Relaxed structures from a DFT study of an O vacancy near the interface of amorphous Al2O3 on amorphous InGaZn4O7

They can include metastable forms and reference structures, such as a clean host or a free molecule. Learned potentials proposed many of the starting structures, and made any amorphous part.

A periodic cell (Al104Ga22In22O309Zn88), relaxed in HSE06:
545
Lattice="11 11 0 -11 11 0 0 0 25.5228" pbc="T T T"
Zn 3.553 4.357 0.047
O 2.177 11.301 0.003
Al -7.386 12.324 0.038
Al 3.623 12.324 0.054
Zn 3.583 15.368 0.051
Zn 0.559 1.319 0.197
O -2.437 7.754 0.171
Zn 0.557 12.317 0.2
O -5.507 14.824 0.165
O 5.529 14.87 0.167
O -2.419 18.755 0.183
Al -0.317 4.567 0.331
Al -0.29 15.566 0.344
Zn 2.267 17.941 0.327
Zn 2.238 6.969 0.376
Zn -0.485 7.9 0.433
Zn -5.908 8.624 0.36
Zn 5.096 8.634 0.381
Zn -0.46 18.884 0.433
Ga -4.359 11.488 0.501
Ga 6.651 11.491 0.495
O -3.999 9.72 0.566
O 7.014 9.722 0.564
In -3.422 5.822 0.663
In -3.4 16.823 0.675
O -7.802 8.809 0.754
O 3.204 8.832 0.772
O 2.996 5.599 1.421
O -4.986 7.198 1.412
O 6.02 7.201 1.425
Zn -2.387 13.295 1.411
Zn 8.625 13.284 1.415
O 3.005 16.602 1.425
O -7.05 12.845 1.694
O 3.966 12.855 1.702
O -0.56 1.547 1.833
O -0.571 12.562 1.829
O -3.216 3.973 2.061
O -0.131 4.468 2.115
O 0.869 7.603 2.095
In -3.256 8.452 2.109
In 7.758 8.451 2.111
O -4.133 12.362 2.102
O 6.872 12.361 2.093
O -3.232 14.982 2.058
O -0.123 15.478 2.124
O 0.865 18.597 2.09
In -5.289 14.189 2.265
In 5.73 14.202 2.259
Zn 4.462 6.52 2.371
Zn 4.462 17.535 2.376
O -2.351 6.587 2.544
Zn 1.356 5.697 2.563
Zn -8.635 8.896 2.597
Zn 2.365 8.914 2.607
Zn 1.37 16.706 2.567
O -2.341 17.582 2.554
Zn -0.287 10.902 2.789
Zn 10.742 10.891 2.806
O -1.465 9.368 2.932
O -1.456 20.363 2.944
O -9.305 10.68 3.032
O 1.674 10.694 3.039
Ga -7.941 11.958 3.062
Ga 3.053 11.968 3.058
Zn 0.339 2.79 3.159
Zn 0.333 13.796 3.166
O 4.867 4.871 3.302
O 4.884 15.891 3.3
Zn -0.512 7.712 3.546
Zn -0.5 18.706 3.543
In -2.06 4.83 3.636
O -7.2 7.927 3.616
O 3.795 7.921 3.606
O -4.045 9.598 3.626
O 6.965 9.597 3.617
In -2.06 15.824 3.64
O 2.185 2.453 3.801
O 4.4 11.017 3.844
Zn 6.301 11.657 3.846
O 2.182 13.463 3.793
O -6.586 11.022 3.857
Zn -4.683 11.658 3.862
O 5.541 13.561 4.342
O 1.958 5.476 4.434
Zn -5.721 8.975 4.447
Zn 5.292 8.957 4.41
O -5.449 13.549 4.372
O 1.964 16.476 4.442
In 3.434 3.872 4.649
Ga -2.369 10.028 4.579
Ga 8.644 10.027 4.578
In 3.45 14.873 4.617
O -0.787 3.398 4.691
O -0.789 14.414 4.691
Zn -5.25 5.746 4.83
O -0.748 11.186 4.773
O 10.288 11.165 4.781
Zn -5.236 16.718 4.815
O 0.91 8.399 4.87
O 0.925 19.384 4.864
O -1.036 6.304 5.006
O -1.042 17.322 5.025
Zn 2.592 7.328 5.054
Zn 2.613 18.327 5.077
Zn -9.987 10.324 5.243
Zn 0.984 10.348 5.19
O -3.424 5.041 5.272
O 7.684 11.458 5.319
O -3.415 16.027 5.281
O -3.334 11.431 5.374
O 6.346 7.376 5.525
O -4.659 7.391 5.561
In 0.388 4.85 5.729
O -2.073 8.627 5.727
Zn -6.713 11.511 5.738
Zn 4.244 11.466 5.735
In 0.389 15.853 5.735
O -2.078 19.651 5.769
Zn -1.565 1.577 5.9
Ga -2.883 6.881 5.899
Ga -2.879 17.884 5.889
Zn -1.586 12.557 5.962
O 4.649 4.66 6.084
O 4.632 15.664 6.076
O -5.907 9.767 6.218
O 5.132 9.761 6.172
O -8.569 11.252 6.2
O 2.378 11.265 6.175
In -4.545 14.244 6.192
In 6.442 14.249 6.162
In -0.279 7.959 6.604
In -0.263 18.956 6.595
O 1.83 3.614 6.653
O 1.782 14.618 6.698
O -7.745 7.757 6.842
O 3.223 7.767 6.821
Zn -4.358 10.821 6.944
Zn 6.643 10.866 6.883
Zn 1.537 1.694 7.013
O -5.609 12.487 7.045
O 5.359 12.499 6.985
Zn 1.512 12.69 7.057
O 8.198 13.485 7.112
Zn 5.268 8.141 7.174
Zn -5.662 8.15 7.237
O -2.814 13.486 7.166
O 0.564 6.184 7.401
Zn -8.19 9.621 7.446
Zn 2.698 9.618 7.412
O 0.566 17.189 7.423
O 0.683 9.524 7.482
O 0.757 20.504 7.451
O -0.28 1.495 7.571
O -0.31 12.523 7.619
O -2.25 6.966 7.715
O -2.263 17.953 7.714
Zn 4.704 5.167 7.968
Zn 4.685 16.14 7.968
Zn 2.32 6.817 8.224
O -4.729 15.097 8.194
O 6.266 15.081 8.168
Zn 2.334 17.83 8.236
Zn -1.262 2.905 8.502
Ga 1.997 3.869 8.511
O -5.399 6.781 8.544
O 5.625 6.824 8.505
O -4.219 9.675 8.488
O 6.817 9.821 8.474
Ga 1.945 14.886 8.547
Zn -6.749 12.222 8.597
Zn 4.234 12.243 8.556
Zn -1.313 13.904 8.59
Zn 0.082 21.864 8.631
Zn 0.002 10.879 8.68
Zn -3.688 5.673 8.836
O 3.784 10.372 8.817
Zn -4.019 13.415 8.825
Zn 7.036 13.411 8.76
Zn -3.675 16.69 8.821
O -7.155 10.346 8.94
O -8.436 13.15 8.884
O 2.557 13.179 8.908
Zn -0.74 5.768 8.951
Zn -0.731 16.758 8.966
O 3.129 5.165 9.093
In 8.309 8.585 9.082
O 3.114 16.163 9.111
In -2.628 8.555 9.175
O -2.194 4.506 9.292
O 0.409 4.033 9.383
O -2.209 15.542 9.383
O 0.393 15.056 9.485
O 9.553 10.148 9.681
O -1.519 10.205 9.734
O 2.327 7.788 9.823
O 5.722 12.471 9.882
O 2.416 18.779 9.86
O -5.332 12.479 9.973
O 8.622 13.09 10.047
Zn -5.249 10.301 10.134
Zn 5.723 10.356 10.092
O -2.47 13.134 10.111
O -0.548 7.195 10.234
O -9.827 11.003 10.271
O 1.12 11.05 10.287
O -0.483 18.156 10.265
O -3.444 7.12 10.419
Zn -5.449 7.335 10.398
Zn 5.546 7.331 10.383
O -3.439 18.178 10.39
In 2.798 9.711 10.574
In -8.111 9.659 10.711
Ga 8.591 11.41 10.728
Ga -2.422 11.463 10.868
In -8.836 12.729 10.969
In 2.124 12.778 10.985
Ga -2.547 3.733 11.062
Ga 1.078 7.332 11.068
O 4.738 8.948 11.077
Ga -2.636 14.78 11.147
Ga 1.145 18.309 11.064
Zn 3.491 5.184 11.237
Zn 3.48 16.172 11.213
Zn 0.413 4.389 11.342
O -6.199 8.898 11.264
Ga 5.433 13.553 11.329
O 6.642 14.967 11.307
O 7.229 10.431 11.362
O -3.825 10.511 11.446
Ga -5.618 13.56 11.428
O -4.451 15.012 11.413
Zn -0.181 20.992 11.404
Zn -0.225 10.019 11.514
O -7.332 14.244 11.485
O 3.741 14.264 11.504
Zn 0.343 15.491 11.461
O 3.564 11.427 11.635
Zn -1.974 7.039 11.747
Zn -1.984 18.035 11.679
O -1.377 4.974 11.792
O -6.04 6.193 11.94
O 4.901 6.301 11.92
O -7.534 11.362 11.873
O -1.478 16.053 11.92
O 1.669 5.777 12.005
O 1.295 8.866 12.043
O 1.278 19.857 12.047
O 0.703 2.639 12.137
O 1.72 16.819 12.075
O 9.685 11.377 12.236
O -1.181 11.559 12.194
O 0.737 13.747 12.205
O -1.53 8.735 12.592
O -1.435 19.654 12.632
Zn -4.494 5.362 12.744
Zn 4.456 8.268 12.845
Zn -4.62 16.476 12.834
O -2.506 2.69 12.855
O -2.604 13.702 12.88
Zn -6.236 7.885 12.994
Zn -3.158 9.642 13.044
Zn 8.152 9.9 12.973
O 5.707 12.701 13.044
Ga -0.812 1.981 13.127
O -5.412 12.72 13.177
Ga -0.853 13.118 13.165
Al 4.207 11.568 13.253
Al -6.881 11.562 13.469
O -2.965 6.265 13.604
Zn -1.305 5.284 13.735
O -3.148 17.462 13.736
Zn 0.161 19.565 13.71
Zn 0.226 8.881 13.829
Al 1.842 6.026 13.935
O 3.071 7.295 13.907
Zn -1.479 16.464 13.892
O 3.039 18.547 13.91
O 4.527 10.059 13.991
Zn 4.326 14.276 13.959
Al 2.045 17.078 14.031
O 0.139 6.739 14.09
O 3.233 12.663 14.129
Ga -3.912 13.5 14.132
Ga 7.141 13.482 14.065
Zn 1.611 13.635 14.127
Zn 1.558 2.652 14.171
O -4.629 8.299 14.151
Zn -6.707 14.273 14.192
O 2.748 15.435 14.215
O 2.686 4.416 14.254
O 6.212 15.102 14.297
O 0.265 17.68 14.316
O 0.188 1.201 14.405
O -0.447 3.724 14.373
O -6.745 9.989 14.356
O -7.804 12.659 14.397
O -0.613 14.858 14.373
O -4.83 15.155 14.383
O 0.072 12.428 14.547
O 5.644 7.926 14.596
O -3.783 10.625 14.631
O 7.305 10.171 14.672
O 1.295 20.644 14.888
Al -3.362 7.315 14.99
Al -8.101 8.923 14.991
Al 7.355 7.386 15.201
Al 4.093 7.315 15.288
Al -5.184 9.728 15.258
Al 5.668 9.73 15.285
Al 0.271 10.892 15.322
Al -10.629 10.989 15.589
O 7.75 12.729 15.672
O -3.288 12.906 15.788
O 1.605 5.954 15.882
Al -0.001 6.808 15.915
O -1.85 7.829 15.86
O 9.739 10.342 15.97
Al 8.113 11.027 15.969
Al -2.943 11.206 16.029
Al 5.934 15.736 16.02
O 4.416 16.653 16.003
O 1.936 16.99 16.018
O -2.111 18.752 16.027
Al -0.283 3.82 16.101
O 4.252 5.726 16.069
O -1.341 10.548 16.106
O 4.603 14.176 16.08
Al -0.254 14.687 16.054
Al 3.02 15.375 16.1
Al -5.069 15.688 16.148
Al 0.303 17.628 16.128
Al 2.739 4.54 16.154
O 1.504 14.204 16.188
O -6.332 14.292 16.245
O 1.44 3.256 16.287
O -4.052 6.321 16.267
O -4.34 17.32 16.396
O -0.999 5.436 16.52
O 5.335 11.08 16.543
O -7.798 8.386 16.629
O -5.671 11.153 16.576
O 3.47 8.104 16.72
O -4.625 8.875 16.719
O 1.149 11.311 16.739
O -0.798 16.362 16.657
O 6.403 8.839 16.77
O -3.616 4.057 16.923
O 0.423 8.24 16.98
Al -1.178 9.032 16.962
O -3.515 15.152 17.015
Al -1.268 19.893 17.005
O -10.123 11.55 17.093
Al 4.848 12.73 17.058
Al -6.144 12.78 17.143
O 0.343 19.136 17.083
O -1.173 2.849 17.203
O -1.138 13.799 17.23
Al 1.632 12.823 17.352
Al 3.511 17.437 17.374
Al 1.603 2.001 17.549
Al -2.553 5.368 17.48
Al 7.965 13.444 17.477
Al -3.019 13.511 17.549
Al -2.34 16.327 17.614
Al 3.575 6.406 17.732
Al 2.034 8.614 17.701
O 7.745 10.98 17.724
Al -4.59 7.45 17.829
O -3.317 11.021 17.779
Al 6.462 7.404 17.93
O -7.721 12.536 17.945
O 3.302 12.474 17.895
O 3.107 15.646 17.882
Al 1.93 19.595 17.875
O 3.001 4.718 17.956
Al -4.944 10.228 17.993
Al 6.105 10.187 18.006
O -4.813 13.345 18.236
O 6.154 13.276 18.176
O -5.987 6.533 18.43
O 5.095 6.44 18.604
O -3.261 6.567 18.605
O -3.159 17.529 18.64
O 2.416 18.109 18.617
O 2.37 7.201 18.695
O -1.514 9.402 18.667
O -1.517 20.386 18.696
O -8.773 10.01 18.833
O 2.245 9.968 18.797
O 1.108 13.762 18.79
O 1.081 2.936 18.946
O -1.857 4.558 19.044
Al -0.833 3.066 19.077
O -5.044 8.807 19.09
O 5.992 8.764 19.137
O -2.191 12.866 19.104
O 8.797 12.858 19.061
Al -0.749 13.985 19.082
O -1.752 15.511 19.143
Al -2.082 11.102 19.239
Al 8.958 11.102 19.246
Al -7.682 11.326 19.244
Al 3.336 11.293 19.22
O -5.924 11.131 19.33
O 5.094 11.076 19.313
Al 2.457 14.988 19.334
Al 2.493 4.151 19.549
Al 5.713 14.056 19.687
Al -5.232 14.064 19.761
O -4.559 4.64 20.033
O 1.218 16.136 20.038
O 1.132 5.283 20.106
Al -2.812 5.593 20.136
Al -5.789 5.903 20.075
Al -1.008 8.485 20.071
O -7.039 14.089 20.118
O 3.906 14.068 20.065
O 0.755 19.375 20.117
Al -0.972 19.453 20.081
O 0.71 8.386 20.22
O -0.322 11.201 20.239
O -4.488 15.629 20.154
Al -2.747 16.552 20.201
Al 5.244 5.848 20.255
O 10.673 11.22 20.265
Al 2.115 17.836 20.33
Al 1.962 6.971 20.386
Al -9.815 10.105 20.418
Al 1.185 10.104 20.397
O -1.657 6.965 20.463
O -1.603 17.932 20.51
Al -5.958 8.605 20.587
Al 5.041 8.601 20.623
O -3.255 10.778 20.564
O 7.752 10.789 20.553
O 3.582 5.53 20.684
O 3.619 16.595 20.688
O -8.562 11.397 20.783
O 2.449 11.37 20.761
O -0.498 3.014 20.93
Al -4.905 11.31 20.863
Al 6.097 11.326 20.861
O -0.361 13.941 20.907
O -7.685 8.298 20.973
O 3.314 8.3 21.015
O 5.857 13.043 21.123
O -5.121 7.132 21.192
O -5.096 13.028 21.176
O 5.867 7.136 21.278
Al 0.541 4.335 21.433
Al 0.65 15.273 21.433
O -1.502 9.16 21.646
O -1.489 20.147 21.646
Al -0.262 1.411 21.651
O -5.709 9.959 21.664
O 5.294 9.971 21.669
Al -0.23 12.351 21.672
Al 4.193 13.634 21.836
Al -6.737 13.601 21.863
O 2.169 3.734 22.039
O -2.632 5.521 22.012
O 2.265 14.681 22.08
O -2.606 16.511 22.062
O 1.829 17.573 22.121
O 1.837 6.615 22.171
Al -1.976 7.272 22.184
Al -2.602 10.462 22.228
Al 8.412 10.469 22.219
Al -1.966 18.263 22.215
O 0.923 10.085 22.355
O 0.953 21.034 22.351
Al 3.266 5.303 22.536
O -1.762 12.104 22.511
O 9.235 12.107 22.513
Al 3.322 16.308 22.517
Al -8.659 11.292 22.574
Al 2.349 11.291 22.566
Al -8.025 8.039 22.733
Al 2.987 8.034 22.781
O -7.051 12.12 22.773
O 3.947 12.128 22.758
O -6.283 15.053 22.832
O 4.735 15.056 22.818
O 1.056 1.59 22.918
O 1.077 12.587 22.947
O -0.179 15.741 22.949
O -0.229 4.794 22.97
O -3.361 7.906 23.019
O -4.16 11.294 23.001
O 6.84 11.308 22.988
Al -5.016 7.191 23.084
O 7.646 7.885 23.056
O -6.782 6.816 23.175
O 4.209 6.787 23.208
Al 5.977 7.194 23.151
Al -2.058 4.572 23.343
O -0.565 7.475 23.268
O -0.553 18.457 23.28
Al -0.389 9.291 23.367
Al -5.934 10.538 23.388
Al 5.063 10.561 23.384
O -3.432 14.351 23.416
O 7.562 14.356 23.4
Al -2.014 15.537 23.36
Al -0.377 20.275 23.367
O -7.743 9.82 23.476
O 3.247 9.828 23.488
Al -3.093 12.628 23.549
Al 7.907 12.638 23.544
Al 0.831 17.318 23.642
Al 0.808 6.335 23.667
Al 1.629 3.234 23.768
Al 1.666 14.232 23.792
O -2.036 9.932 23.892
O 8.973 9.929 23.883
Al -4.953 15.181 24.024
Al 6.051 15.191 24.002
O 2.258 5.053 24.094
O -5.239 8.85 24.083
O 5.753 8.853 24.093
O 2.297 16.068 24.089
O -4.453 5.853 24.212
O 1.93 7.853 24.232
O 1.934 18.841 24.191
O -4.468 16.842 24.259
Al -3.3 8.876 24.551
Al 7.718 8.879 24.563
O -8.004 13.705 24.76
O 3.033 13.713 24.778
Al -8.88 9.546 24.986
Al 2.115 9.562 25.006
O 0.375 3.139 25.091
O -1.929 4.731 25.123
O 0.295 9.529 25.076
O -5.956 11.391 25.081
O 5.05 11.396 25.08
O 0.412 14.143 25.111
O -1.901 15.721 25.131
O 0.304 20.51 25.071
O -2.977 12.449 25.272
O 8.029 12.454 25.266
O 0.338 6.138 25.429
O 0.364 17.128 25.414
O -8.828 11.293 25.49
